Relaxed structures from a DFT study of an O vacancy holding one H in amorphous In-Ga-Zn oxide (In:Ga:Zn = 2:1:2)

They can include metastable forms and reference structures, such as a clean host or a free molecule. Learned potentials proposed many of the starting structures, and made any amorphous part.

A periodic cell (Ga14HIn28O90Zn28, charge +1), relaxed in r2SCAN:
161
Lattice="12.6937 0 0 0 12.6937 0 0 0 12.6937" pbc="T T T"
O 10.021 0.432 0.133
Zn 12.341 4.324 0.176
In 10.463 9.163 0.26
Zn 6.868 10.079 0.291
O 8.819 10.63 0.383
O 3.899 6.421 0.516
Ga 5.652 6.747 0.548
O 6.933 8.201 0.528
O 0.376 12.518 0.624
O 2.797 1.818 1.217
In 2.858 4.718 1.23
In 1.167 10.624 1.242
Ga 4.642 2.054 1.342
O 1.927 8.657 1.325
O 5.853 11.373 1.372
In 11.585 1.173 1.474
Ga 9.115 12.088 1.5
O 4.787 3.862 1.581
In 12.619 7.408 1.675
In 8.166 2.962 1.824
O 12.017 5.177 1.828
O 11.988 9.763 1.774
O 10.02 7.911 1.893
In 8.149 7.161 2.044
O 7.974 0.862 2.059
O 10.207 2.763 2.205
O 1.751 6.324 2.215
O 6.266 6.252 2.24
In 4.192 10.741 2.478
O 4.42 8.722 2.652
O 10.599 12.244 2.699
O 5.137 1.018 2.76
Ga 2.818 7.757 2.826
Ga 10.754 4.377 2.9
O 2.273 11.33 2.902
Ga 6.542 12.428 2.854
In 2.006 1.76 3.117
O 2.319 3.811 3.133
O 9.281 5.504 3.059
O 8.106 11.374 3.077
O 0.006 1.601 3.168
O 7.219 3.731 3.411
In 5.281 4.699 3.496
Zn 11.375 10.476 3.476
In 0.908 5.195 3.748
O 12.303 7.124 3.74
O 7.562 8.325 3.706
Zn 10.358 7.249 3.76
In 9.252 0.525 4.037
O 3.857 6.406 3.969
In 5.648 7.678 4.013
O 5.287 11.475 4.144
O 2.073 8.523 4.443
O 11.855 4.164 4.457
O 10.223 9.116 4.631
In 8.36 10.005 4.56
Zn 1.904 10.663 4.715
O 7.225 0.837 4.782
Zn 8.238 5.301 4.823
In 4.734 0.773 4.858
O 2.657 0.963 4.929
Zn 11.949 2.121 4.856
O 4.945 2.99 4.866
O 10.023 2.141 5.002
Zn 6.908 2.743 5.019
O 6.396 5.892 5.035
O 12.598 10.527 5.03
Zn 0.159 8.486 5.051
O 9.855 6.235 5.535
O 9.545 11.871 5.637
O 1.21 5.698 5.782
In 3.049 7.243 5.899
O 4.992 8.283 6.036
O 12.617 0.846 6.212
In 11.729 5.468 6.207
O 7.174 10.452 6.189
O 7.935 3.786 6.296
O 3.006 10.807 6.273
Zn 4.037 3.664 6.387
In 5.039 10.476 6.449
Ga 1.664 1.347 6.452
Ga 9.496 2.83 6.584
O 11.96 7.61 6.563
In 9.956 8.089 6.555
In 11.436 11.575 6.608
In 7.598 12.536 6.617
O 5.369 0.01 6.726
O 2.089 3.132 6.816
Zn 6.25 6.812 6.766
O 3.646 5.506 7.035
O 7.981 7.784 7.21
O 10.848 3.824 7.275
Ga 1.828 4.886 7.425
O 1.973 8.103 7.548
O 8.591 1.579 7.652
O 5.04 2.824 7.835
O 10.022 9.797 7.772
Zn 2.045 10.177 7.813
O 2.266 0.772 8.13
Zn 4.343 0.925 8.109
O 0.194 10.772 8.113
Zn 0.241 7.516 8.208
In 7.869 9.696 8.164
In 6.98 3.421 8.255
O 0.232 5.504 8.303
O 6.543 5.536 8.271
O 8.123 11.825 8.536
O 11.047 12.583 8.514
O 5.855 10.509 8.564
Zn 0.445 12.59 8.766
Zn 8.067 6.651 8.896
Ga 9.49 0.672 9.039
In 4.61 5.265 9.146
Zn 2.082 2.526 9.197
O 2.636 4.499 9.22
Zn 11.297 10.002 9.236
In 11.082 4.282 9.274
Zn 2.808 7.957 9.299
O 9.834 6.034 9.369
O 4.571 7.286 9.383
O 3.127 9.927 9.435
H 8.061 3.463 9.64
O 5.451 0.692 9.703
O 0.274 3.173 9.732
O 11.928 8.148 9.72
O 7.316 8.398 9.791
Ga 6.698 12.039 9.759
O 10.358 2.236 10.121
In 5.288 9.151 10.081
O 5.41 3.732 10.457
In 1.185 5.215 10.544
O 0.412 0.442 10.633
O 8.384 0.405 10.586
O 2.999 1.882 10.787
Ga 4.816 2.042 10.829
Ga 12.084 1.981 10.807
Ga 10.858 6.921 10.767
O 1.871 7.212 10.844
O 11.762 5.271 11.083
O 10.857 10.567 11.111
Zn 0.508 8.573 11.188
Zn 2.942 10.512 11.237
O 6.338 11.036 11.272
Zn 7.722 7.535 11.47
Zn 9.344 11.688 11.459
Zn 6.876 4.189 11.577
O 9.544 7.838 11.616
Zn 9.125 1.865 11.721
Zn 12.33 11.65 11.652
O 6.61 6.016 11.839
O 1.045 10.282 11.777
O 4.298 9.158 11.911
In 1.97 0.836 12.263
O 1.548 4.444 12.406
O 12.009 7.711 12.435
Zn 2.954 7.886 12.438
Zn 5.139 12.178 12.375
O 5.416 1.444 12.484
O 8.204 3.292 12.52
O 12.182 2.423 12.566
O 3.235 11.868 12.58

A periodic cell (Ga14HIn28O90Zn28, charge +1), relaxed in HSE06:
161
Lattice="12.6937 0 0 0 12.6937 0 0 0 12.6937" pbc="T T T"
O 10.028 0.434 0.147
Zn 12.34 4.335 0.174
In 10.468 9.155 0.264
Zn 6.877 10.092 0.29
O 8.834 10.635 0.394
O 3.916 6.411 0.506
Ga 5.667 6.731 0.549
O 6.921 8.21 0.534
O 0.391 12.518 0.627
In 2.85 4.744 1.243
In 1.171 10.613 1.241
O 2.806 1.758 1.251
O 1.931 8.648 1.328
Ga 4.635 2.057 1.364
O 5.85 11.375 1.385
In 11.588 1.177 1.469
Ga 9.129 12.086 1.512
O 4.743 3.861 1.62
In 12.649 7.425 1.675
In 8.187 2.931 1.812
O 12.015 5.205 1.822
O 11.995 9.767 1.771
O 9.97 7.958 1.9
O 7.998 0.851 2.078
In 8.125 7.189 2.059
O 10.22 2.796 2.184
O 1.757 6.334 2.233
O 6.264 6.26 2.248
In 4.216 10.731 2.503
O 4.414 8.722 2.677
O 10.6 12.249 2.709
O 5.183 1.044 2.775
Ga 2.817 7.763 2.844
Ga 10.745 4.41 2.882
O 2.292 11.279 2.889
Ga 6.553 12.429 2.861
In 1.987 1.785 3.123
O 2.254 3.82 3.105
O 9.284 5.543 3.062
O 8.113 11.372 3.094
O 0.001 1.585 3.159
O 7.234 3.727 3.374
In 5.31 4.701 3.494
Zn 11.368 10.471 3.475
In 0.884 5.212 3.746
O 12.297 7.148 3.72
Zn 10.355 7.269 3.75
O 7.526 8.334 3.718
O 3.862 6.401 3.979
In 5.631 7.667 4.025
In 9.257 0.493 4.059
O 5.295 11.494 4.14
O 11.835 4.185 4.445
O 2.07 8.507 4.46
O 10.192 9.123 4.642
In 8.334 9.998 4.564
Zn 1.907 10.641 4.711
O 7.245 0.826 4.797
Zn 11.938 2.134 4.832
Zn 8.249 5.312 4.823
In 4.739 0.777 4.85
O 2.669 0.984 4.916
O 4.962 2.995 4.863
O 10.019 2.122 4.998
Zn 6.927 2.735 4.977
O 6.402 5.888 5.028
O 12.595 10.525 5.029
Zn 0.153 8.477 5.063
O 9.854 6.25 5.545
O 9.562 11.865 5.66
O 1.184 5.704 5.77
In 3.049 7.237 5.904
O 4.982 8.279 6.037
O 12.634 0.856 6.189
In 11.712 5.471 6.201
O 7.166 10.455 6.192
O 7.941 3.769 6.281
O 3.018 10.788 6.269
Ga 1.674 1.362 6.442
Zn 4.03 3.665 6.373
In 5.038 10.474 6.476
Ga 9.501 2.818 6.577
O 11.939 7.608 6.564
In 9.945 8.1 6.553
In 11.471 11.621 6.589
In 7.599 12.526 6.621
O 5.367 0.017 6.716
O 2.082 3.148 6.763
Zn 6.254 6.815 6.758
O 3.621 5.505 7.031
O 7.974 7.787 7.212
O 10.832 3.832 7.271
Ga 1.809 4.879 7.407
O 1.965 8.081 7.55
O 8.6 1.569 7.641
O 5.035 2.851 7.843
O 9.981 9.757 7.814
Zn 2.038 10.155 7.803
O 2.266 0.807 8.125
Zn 4.366 0.941 8.11
O 0.19 10.789 8.098
In 6.98 3.436 8.213
Zn 0.227 7.494 8.2
In 7.856 9.691 8.174
O 0.211 5.485 8.276
O 6.531 5.529 8.262
O 8.097 11.823 8.532
O 11.049 12.596 8.489
O 5.848 10.484 8.564
Zn 0.443 12.6 8.77
Zn 8.063 6.648 8.886
Ga 9.499 0.679 9.026
In 4.598 5.237 9.126
Zn 2.077 2.526 9.226
O 2.615 4.5 9.208
Zn 11.289 9.994 9.229
In 11.102 4.287 9.262
Zn 2.811 7.939 9.3
O 9.821 6.006 9.387
O 4.563 7.247 9.402
O 3.126 9.906 9.417
H 8.023 3.43 9.621
O 5.457 0.702 9.717
O 0.272 3.18 9.744
O 11.931 8.14 9.721
O 7.304 8.386 9.795
Ga 6.71 12.055 9.777
O 10.37 2.241 10.109
In 5.281 9.12 10.059
O 5.377 3.749 10.482
O 8.417 0.392 10.572
O 0.412 0.453 10.638
In 1.197 5.212 10.559
O 2.997 1.883 10.811
Ga 12.086 1.988 10.816
Ga 4.812 2.051 10.845
Ga 10.851 6.917 10.75
O 1.864 7.205 10.846
O 11.78 5.285 11.064
O 10.878 10.571 11.114
Zn 0.495 8.556 11.201
Zn 2.946 10.495 11.221
O 6.353 11.055 11.277
Zn 7.734 7.556 11.488
Zn 9.368 11.687 11.476
Zn 6.885 4.186 11.556
O 9.561 7.854 11.603
Zn 9.143 1.861 11.706
Zn 12.359 11.643 11.654
O 1.058 10.264 11.79
O 6.678 6.005 11.889
O 4.304 9.148 11.877
In 1.991 0.818 12.275
O 1.553 4.453 12.419
Zn 2.971 7.878 12.438
Zn 5.148 12.188 12.384
O 5.401 1.458 12.501
O 8.18 3.251 12.518
O 12.004 7.71 12.461
O 3.247 11.869 12.535
O 12.152 2.435 12.569

A periodic cell (Ga14HIn28O90Zn28, net moment 1 μB), relaxed in r2SCAN:
161
Lattice="12.6937 0 0 0 12.6937 0 0 0 12.6937" pbc="T T T"
Zn 12.156 4.403 0.106
O 9.997 0.349 0.176
In 10.517 9.163 0.224
Zn 6.816 9.87 0.228
O 6.997 7.902 0.305
O 3.939 6.263 0.351
O 8.781 10.529 0.395
Ga 5.719 6.42 0.472
O 0.424 12.593 0.626
O 2.798 1.823 1.2
In 2.737 4.666 1.157
In 1.144 10.618 1.25
O 1.961 8.658 1.263
Ga 4.649 2.044 1.361
O 5.928 11.239 1.376
In 11.553 1.184 1.455
Ga 9.105 11.974 1.535
O 4.691 3.857 1.589
In 12.538 7.331 1.645
In 8.118 2.828 1.749
O 10.072 7.796 1.794
O 11.98 9.763 1.753
O 11.931 5.112 1.856
O 7.956 0.75 2.044
In 8.195 7.083 2.058
O 6.277 6.216 2.221
O 1.728 6.315 2.171
O 10.13 2.69 2.342
In 4.174 10.741 2.404
O 4.397 8.718 2.614
O 5.137 0.924 2.723
O 10.616 12.213 2.696
Ga 2.776 7.771 2.792
O 2.267 11.33 2.89
Ga 6.572 12.32 2.884
Ga 10.706 4.324 2.993
In 1.973 1.735 3.094
O 2.21 3.793 3.076
O 12.665 1.578 3.168
O 9.283 5.518 3.189
O 8.155 11.303 3.153
O 7.162 3.671 3.28
In 5.274 4.689 3.471
Zn 11.354 10.445 3.474
O 7.56 8.339 3.619
O 12.305 7.106 3.71
In 0.866 5.209 3.761
O 3.853 6.406 3.922
Zn 10.365 7.225 3.881
In 9.304 0.507 4.04
In 5.642 7.689 3.95
O 5.266 11.428 4.133
O 2.04 8.537 4.405
O 11.837 4.154 4.553
O 10.314 9.079 4.597
In 8.454 9.906 4.638
O 7.262 0.8 4.745
Zn 1.922 10.657 4.72
In 4.737 0.75 4.825
O 4.979 2.96 4.83
O 2.662 0.946 4.902
Zn 11.995 2.113 4.887
Zn 6.963 2.71 4.903
Zn 8.266 5.349 4.95
O 6.406 5.892 4.976
Zn 0.084 8.507 5.017
O 12.625 10.555 5.011
O 10.086 2.06 5.123
O 9.907 6.202 5.651
O 9.593 11.852 5.656
O 1.251 5.723 5.76
In 3.028 7.242 5.838
O 4.979 8.295 5.965
O 7.953 3.739 6.215
O 7.191 10.45 6.176
O 12.677 0.861 6.265
Zn 4.054 3.664 6.321
O 3.03 10.85 6.277
In 11.775 5.408 6.406
In 5.06 10.481 6.396
Ga 1.728 1.376 6.46
Ga 9.528 2.83 6.649
O 2.113 3.178 6.645
O 12.019 7.606 6.556
In 11.497 11.594 6.589
In 7.63 12.522 6.597
O 5.398 0.03 6.7
Zn 6.196 6.826 6.697
O 3.698 5.521 6.989
In 10.003 7.833 6.987
O 7.888 7.794 7.181
Ga 1.913 4.878 7.4
O 10.703 3.901 7.526
O 2.124 8.17 7.533
O 8.547 1.569 7.665
O 4.994 2.836 7.83
O 10.016 9.747 7.832
Zn 2.119 10.218 7.854
Zn 4.386 0.922 8.116
In 6.939 3.403 8.14
O 6.478 5.489 8.127
Zn 0.381 7.608 8.144
O 0.264 10.859 8.098
O 2.335 0.842 8.151
In 7.863 9.686 8.166
O 0.418 5.609 8.275
O 8.139 11.812 8.523
O 11.041 12.57 8.524
O 5.845 10.525 8.551
O 10.047 6.548 8.823
Zn 0.437 12.679 8.769
Zn 7.905 6.65 8.914
Ga 9.473 0.651 9.047
In 4.62 5.217 9.098
H 8.351 3.581 9.227
O 2.694 4.461 9.209
Zn 11.324 10.123 9.242
Zn 2.177 2.513 9.32
Zn 2.858 7.896 9.317
In 10.101 4.46 9.514
O 4.618 7.213 9.535
O 3.156 9.89 9.502
O 5.549 0.738 9.685
O 0.413 3.187 9.745
O 12.138 8.321 9.663
O 7.28 8.425 9.819
Ga 6.722 12.021 9.752
O 10.297 2.241 10.106
In 5.298 9.156 10.09
O 5.67 3.747 10.407
In 1.017 5.176 10.392
Ga 10.933 7.123 10.503
O 8.386 0.368 10.599
O 0.438 0.555 10.643
O 8.306 5.62 10.616
Ga 12.068 2.124 10.742
O 1.879 7.154 10.829
O 3.178 1.905 10.863
Ga 5.005 2.083 10.869
O 11.492 5.334 10.907
O 10.914 10.67 11.119
Zn 0.627 8.602 11.233
O 9.689 8.164 11.307
Zn 3.006 10.482 11.318
O 6.369 11.016 11.269
Zn 7.974 7.426 11.38
Zn 7.081 4.488 11.528
Zn 9.303 11.631 11.49
Zn 12.358 11.752 11.653
Zn 9.187 1.809 11.762
O 1.082 10.36 11.791
O 4.367 9.146 11.965
In 2.073 0.788 12.231
O 1.355 4.516 12.348
O 12.061 7.702 12.389
Zn 3.029 7.818 12.413
Zn 5.269 12.181 12.429
O 5.509 1.44 12.538
O 11.818 2.523 12.513
O 8.18 3.238 12.478
O 3.35 11.858 12.639

A periodic cell (Ga14HIn28O90Zn28, net moment 1 μB), relaxed in HSE06:
161
Lattice="12.6937 0 0 0 12.6937 0 0 0 12.6937" pbc="T T T"
Zn 12.177 4.408 0.111
O 10.005 0.366 0.187
In 10.519 9.147 0.234
Zn 6.855 9.901 0.228
O 7.001 7.924 0.317
O 3.941 6.273 0.367
O 8.81 10.547 0.41
Ga 5.712 6.467 0.489
O 0.433 12.583 0.627
O 2.81 1.77 1.235
In 2.733 4.692 1.165
In 1.156 10.606 1.243
O 1.954 8.642 1.272
In 11.564 1.191 1.449
Ga 4.648 2.045 1.38
O 5.926 11.246 1.388
Ga 9.124 11.99 1.546
O 4.652 3.854 1.621
In 12.578 7.356 1.65
O 11.987 9.777 1.743
In 8.153 2.818 1.758
O 11.935 5.154 1.843
O 10.035 7.827 1.806
O 7.982 0.753 2.069
In 8.179 7.105 2.075
O 6.28 6.224 2.224
O 1.736 6.32 2.193
O 10.16 2.737 2.304
In 4.209 10.719 2.441
O 4.402 8.705 2.63
O 5.179 0.95 2.744
O 10.617 12.231 2.709
Ga 2.782 7.769 2.805
O 2.298 11.274 2.871
Ga 6.585 12.33 2.89
O 2.153 3.804 3.047
Ga 10.708 4.367 2.968
In 1.967 1.764 3.104
O 12.673 1.566 3.152
O 9.28 5.541 3.184
O 8.162 11.308 3.169
O 7.167 3.663 3.258
In 5.295 4.689 3.468
Zn 11.352 10.447 3.467
O 7.534 8.343 3.635
O 12.305 7.129 3.698
In 0.853 5.228 3.762
O 3.861 6.399 3.934
Zn 10.366 7.251 3.872
In 5.633 7.674 3.968
In 9.304 0.472 4.07
O 5.28 11.442 4.134
O 2.041 8.517 4.417
O 11.824 4.179 4.535
O 10.297 9.104 4.581
In 8.439 9.898 4.638
Zn 1.931 10.627 4.708
In 4.742 0.751 4.826
O 7.279 0.792 4.767
Zn 11.979 2.135 4.846
O 4.986 2.967 4.83
O 2.676 0.97 4.893
Zn 6.968 2.703 4.88
Zn 8.274 5.351 4.947
O 6.408 5.886 4.975
Zn 0.073 8.507 5.032
O 12.631 10.56 5.006
O 10.077 2.057 5.102
O 9.904 6.216 5.649
O 9.618 11.853 5.685
O 1.229 5.72 5.755
In 3.027 7.236 5.844
O 4.97 8.293 5.964
O 12.688 0.886 6.227
O 7.958 3.727 6.204
O 7.193 10.447 6.179
Zn 4.062 3.668 6.329
O 3.048 10.829 6.263
In 11.765 5.413 6.392
In 5.066 10.476 6.413
Ga 1.736 1.392 6.452
Ga 9.529 2.818 6.636
O 2.119 3.186 6.634
O 11.989 7.601 6.561
In 11.548 11.663 6.558
In 7.632 12.508 6.604
O 5.398 0.022 6.693
Zn 6.185 6.82 6.698
O 3.683 5.524 6.989
In 9.98 7.81 7.013
O 7.867 7.782 7.198
Ga 1.906 4.877 7.393
O 10.69 3.908 7.509
O 2.103 8.153 7.527
O 8.566 1.553 7.648
O 5.017 2.827 7.824
Zn 2.112 10.201 7.832
O 9.96 9.692 7.882
O 2.333 0.856 8.14
Zn 4.405 0.92 8.119
In 6.943 3.423 8.108
O 6.451 5.479 8.132
Zn 0.364 7.583 8.139
O 0.259 10.875 8.074
In 7.844 9.671 8.178
O 0.411 5.591 8.265
O 8.117 11.808 8.523
O 11.048 12.584 8.501
O 5.844 10.501 8.554
O 10.033 6.53 8.821
Zn 0.449 12.676 8.784
Zn 7.878 6.641 8.926
Ga 9.48 0.646 9.03
In 4.61 5.212 9.118
H 8.333 3.554 9.212
O 2.689 4.464 9.202
Zn 11.309 10.119 9.221
Zn 2.175 2.515 9.333
Zn 2.858 7.901 9.309
In 10.111 4.457 9.499
O 4.611 7.204 9.523
O 3.158 9.888 9.474
O 5.54 0.729 9.709
O 12.119 8.311 9.657
O 0.415 3.192 9.758
O 7.268 8.415 9.835
Ga 6.727 12.024 9.765
O 10.305 2.259 10.103
In 5.293 9.137 10.085
O 5.631 3.753 10.431
In 1.017 5.175 10.387
Ga 10.912 7.115 10.484
O 8.418 0.358 10.586
O 0.433 0.558 10.649
O 8.308 5.599 10.608
Ga 12.072 2.128 10.748
O 1.862 7.154 10.811
O 3.164 1.905 10.879
Ga 4.989 2.083 10.883
O 11.494 5.34 10.885
O 10.93 10.664 11.112
Zn 0.596 8.586 11.23
O 9.691 8.14 11.332
Zn 2.998 10.474 11.29
O 6.377 11.024 11.276
Zn 7.973 7.407 11.391
Zn 7.088 4.456 11.515
Zn 9.339 11.638 11.503
Zn 9.185 1.809 11.746
Zn 12.381 11.735 11.656
O 1.089 10.336 11.799
O 4.347 9.132 11.932
In 2.075 0.786 12.247
O 1.371 4.548 12.347
O 12.058 7.704 12.419
Zn 3.015 7.806 12.401
Zn 5.258 12.18 12.435
O 5.49 1.446 12.55
O 11.854 2.524 12.518
O 8.161 3.207 12.492
O 3.344 11.864 12.583

A periodic cell (Ga14HIn28O90Zn28, charge -1), relaxed in r2SCAN:
161
Lattice="12.6937 0 0 0 12.6937 0 0 0 12.6937" pbc="T T T"
Zn 12.083 4.388 0.016
O 9.964 0.377 0.188
In 10.515 9.169 0.182
Zn 6.832 9.939 0.224
O 7.013 8.014 0.407
O 8.803 10.54 0.358
O 0.411 12.601 0.508
Ga 5.514 6.817 0.596
O 3.727 6.661 0.934
O 2.77 1.754 1.146
In 2.648 4.784 1.198
In 1.103 10.685 1.239
Ga 4.596 2.083 1.321
O 2.443 9.075 1.326
O 5.779 11.223 1.323
In 11.553 1.161 1.431
Ga 9.066 11.96 1.531
O 4.569 3.904 1.55
In 8.062 2.76 1.744
In 12.195 7.17 1.709
O 12 9.704 1.736
O 11.754 5.029 1.788
O 10.052 7.787 1.758
O 7.898 0.7 2.017
In 8.198 7.018 2.073
O 6.288 6.187 2.172
O 1.509 6.466 2.16
O 10.07 2.604 2.407
In 4.042 10.595 2.373
Ga 2.923 7.697 2.637
O 5.163 1.02 2.697
O 10.568 12.167 2.684
O 4.593 8.678 2.775
Ga 6.465 12.274 2.793
O 2.216 11.497 2.885
In 1.937 1.65 3.023
O 2.041 3.765 2.969
Ga 10.639 4.259 3.054
O 8.04 11.227 3.062
O 12.633 1.445 3.205
O 7.108 3.646 3.243
O 9.259 5.511 3.3
In 5.249 4.69 3.442
Zn 11.334 10.422 3.438
In 0.844 5.23 3.766
O 12.157 6.996 3.808
O 7.7 8.152 3.771
O 3.801 6.362 3.861
In 9.288 0.548 4.011
Zn 10.233 7.198 4.069
In 5.73 7.622 4.124
O 5.18 11.474 4.063
O 1.993 8.553 4.273
O 11.853 4.102 4.537
O 10.312 9.102 4.597
In 8.432 9.916 4.596
Zn 1.868 10.67 4.66
In 4.78 0.847 4.78
O 7.298 0.892 4.754
O 2.711 1.116 4.881
O 4.981 3.038 4.856
Zn 12.083 2.034 4.975
Zn 6.965 2.818 4.977
Zn 0.062 8.466 4.976
O 12.578 10.517 5.005
Zn 8.187 5.452 5.135
O 6.294 5.836 5.138
O 10.18 1.963 5.18
O 9.511 11.79 5.576
In 2.953 7.315 5.711
O 1.279 5.656 5.776
O 9.907 6.133 5.782
O 4.902 8.334 5.986
O 7.145 10.476 6.108
O 2.979 10.863 6.207
O 8.038 3.78 6.254
In 5.015 10.525 6.28
In 11.864 5.361 6.394
O 0.176 1.068 6.498
Ga 1.939 1.514 6.509
Zn 4.382 3.792 6.524
Ga 9.586 2.834 6.635
O 12.001 7.575 6.575
In 11.27 11.2 6.618
In 7.603 12.568 6.571
O 5.405 12.688 6.62
O 3.815 5.67 6.84
O 2.426 3.242 7.026
Zn 5.645 6.715 7.029
In 9.994 7.744 7.104
O 7.88 7.828 7.13
O 2.064 8.21 7.442
O 10.868 3.835 7.482
Ga 2.141 5.028 7.471
O 8.602 1.581 7.678
O 5.393 2.701 7.728
O 10.07 9.729 7.807
Zn 2.089 10.274 7.802
O 2.539 0.82 8.13
Zn 4.529 0.944 8.083
Zn 0.38 7.629 8.149
In 7.818 9.7 8.059
O 0.222 10.809 8.083
O 0.575 5.648 8.314
Zn 0.318 0.118 8.429
In 7.195 3.474 8.408
O 6.479 5.503 8.394
O 10.994 12.465 8.397
O 5.865 10.559 8.513
O 8.16 11.791 8.472
Zn 7.859 6.765 8.836
Ga 9.506 0.609 9.01
O 9.851 6.516 8.953
O 4.689 7.378 9.045
Zn 2.375 2.611 9.182
Zn 2.866 7.925 9.194
O 2.943 4.692 9.324
Zn 11.381 10.085 9.281
In 9.956 4.286 9.389
O 3.138 9.901 9.432
O 5.515 0.625 9.742
O 12.07 8.221 9.681
Ga 6.77 11.996 9.743
O 0.599 3.182 9.769
In 4.842 5.43 9.817
O 7.301 8.433 9.819
In 5.298 9.195 9.997
O 10.406 2.077 10.078
O 5.966 3.571 10.369
In 1.083 5.177 10.376
O 0.486 0.508 10.455
O 8.397 0.357 10.565
Ga 10.877 7.017 10.571
Ga 12.177 2.101 10.675
O 11.422 5.22 10.841
O 1.99 7.204 10.8
Ga 5.091 2.036 10.866
O 3.255 2.086 10.854
O 10.929 10.649 11.123
H 8.29 5.793 11.234
Zn 0.593 8.522 11.222
Zn 2.978 10.474 11.23
O 6.395 11.002 11.259
Zn 7.847 7.426 11.411
O 9.632 8.071 11.368
Zn 9.347 11.669 11.489
Zn 12.451 11.728 11.491
Zn 7.175 4.552 11.607
Zn 9.23 1.829 11.711
O 5.716 5.901 11.707
O 1.067 10.272 11.781
O 4.425 9.075 11.864
In 2.073 0.858 12.079
O 1.31 4.658 12.365
O 12.047 7.625 12.39
Zn 2.957 7.951 12.394
O 3.317 11.918 12.411
Zn 5.23 12.185 12.361
O 11.924 2.473 12.469
O 8.275 3.273 12.497
O 5.542 1.443 12.563

A periodic cell (Ga14HIn28O90Zn28, charge -1), relaxed in HSE06:
161
Lattice="12.6937 0 0 0 12.6937 0 0 0 12.6937" pbc="T T T"
Zn 12.095 4.384 0.003
O 9.974 0.389 0.199
In 10.518 9.166 0.183
Zn 6.841 9.951 0.228
O 7.003 8.015 0.418
O 8.819 10.55 0.374
O 0.423 12.589 0.507
Ga 5.527 6.785 0.599
O 3.742 6.66 0.938
O 2.776 1.72 1.185
In 2.642 4.817 1.204
In 1.113 10.665 1.234
Ga 4.592 2.085 1.337
O 2.445 9.058 1.323
O 5.775 11.225 1.339
In 11.566 1.162 1.43
Ga 9.077 11.974 1.539
O 4.536 3.902 1.578
In 12.183 7.169 1.707
O 11.997 9.72 1.725
In 8.098 2.756 1.752
O 11.746 5.056 1.762
O 10.039 7.797 1.752
O 7.915 0.707 2.028
In 8.193 7.043 2.089
O 6.308 6.176 2.167
O 1.505 6.48 2.167
O 10.1 2.641 2.374
In 4.058 10.593 2.402
Ga 2.918 7.705 2.646
O 5.189 1.034 2.708
O 10.566 12.182 2.698
O 4.578 8.683 2.806
Ga 6.473 12.286 2.797
O 2.221 11.431 2.884
In 1.927 1.723 3.042
O 2.006 3.806 2.953
Ga 10.651 4.286 3.035
O 8.045 11.241 3.075
O 12.642 1.447 3.198
O 7.118 3.639 3.23
O 9.264 5.53 3.291
In 5.269 4.689 3.437
Zn 11.326 10.415 3.434
In 0.842 5.265 3.778
O 12.149 7.009 3.796
O 7.661 8.17 3.765
O 3.808 6.361 3.863
In 9.286 0.509 4.04
Zn 10.232 7.209 4.083
In 5.711 7.614 4.133
O 5.184 11.489 4.063
O 1.987 8.529 4.293
O 11.853 4.123 4.521
O 10.276 9.117 4.584
In 8.402 9.916 4.595
Zn 1.856 10.645 4.665
In 4.769 0.845 4.771
O 7.315 0.881 4.763
O 4.982 3.037 4.838
O 2.712 1.138 4.87
Zn 12.079 2.026 4.971
Zn 6.962 2.803 4.965
Zn 0.061 8.448 4.996
O 12.557 10.494 5.019
Zn 8.189 5.43 5.113
O 6.294 5.836 5.125
O 10.18 1.948 5.168
O 9.498 11.767 5.593
In 2.96 7.322 5.722
O 1.255 5.671 5.781
O 9.897 6.14 5.781
O 4.9 8.336 5.987
O 7.131 10.47 6.112
O 8.047 3.77 6.235
O 2.982 10.841 6.205
In 5.009 10.528 6.294
In 11.849 5.356 6.377
O 0.205 1.114 6.519
Ga 1.965 1.542 6.516
Zn 4.386 3.796 6.511
Ga 9.584 2.821 6.622
O 11.97 7.558 6.585
In 11.233 11.135 6.624
In 7.592 12.559 6.575
O 5.408 12.688 6.6
O 3.806 5.685 6.836
O 2.44 3.276 6.974
Zn 5.641 6.709 7.028
In 9.972 7.715 7.131
O 7.874 7.834 7.152
O 2.05 8.195 7.447
O 10.856 3.843 7.463
Ga 2.142 5.03 7.467
O 8.609 1.569 7.661
O 5.441 2.717 7.692
O 10.055 9.7 7.816
Zn 2.071 10.263 7.798
O 2.604 0.878 8.121
Zn 4.58 0.97 8.075
Zn 0.368 7.597 8.146
In 7.804 9.702 8.06
O 0.198 10.808 8.073
O 0.59 5.633 8.325
Zn 0.248 0.129 8.396
In 7.209 3.495 8.403
O 6.471 5.504 8.398
O 10.961 12.451 8.36
O 5.86 10.553 8.516
O 8.138 11.788 8.468
Zn 7.841 6.771 8.859
Ga 9.503 0.613 8.997
O 9.839 6.506 8.959
O 4.691 7.368 9.068
Zn 2.38 2.599 9.209
Zn 2.872 7.929 9.196
O 2.961 4.681 9.323
Zn 11.376 10.06 9.287
In 9.955 4.282 9.373
O 3.138 9.901 9.414
O 5.537 0.64 9.748
O 12.06 8.2 9.684
O 0.61 3.187 9.786
In 4.848 5.424 9.823
O 7.296 8.45 9.826
Ga 6.773 11.999 9.754
In 5.293 9.191 9.985
O 10.42 2.077 10.072
O 0.479 0.507 10.435
O 5.949 3.564 10.36
In 1.113 5.17 10.374
O 8.424 0.344 10.555
Ga 10.867 7.002 10.573
Ga 12.186 2.098 10.677
O 11.404 5.21 10.831
O 1.99 7.203 10.8
Ga 5.084 2.035 10.881
O 3.251 2.083 10.891
H 8.268 5.798 11.139
O 10.945 10.644 11.127
Zn 0.582 8.502 11.224
Zn 2.975 10.474 11.214
O 6.405 11.019 11.269
Zn 7.841 7.449 11.424
O 9.636 8.057 11.383
Zn 9.374 11.673 11.505
Zn 12.483 11.716 11.484
Zn 7.183 4.53 11.588
Zn 9.232 1.827 11.699
O 5.721 5.88 11.714
O 4.418 9.089 11.834
O 1.077 10.25 11.786
In 2.075 0.858 12.105
O 1.322 4.681 12.364
O 12.038 7.628 12.404
Zn 2.978 7.95 12.397
O 3.317 11.93 12.375
Zn 5.225 12.187 12.373
O 11.963 2.462 12.473
O 8.271 3.261 12.505
O 5.529 1.45 12.577
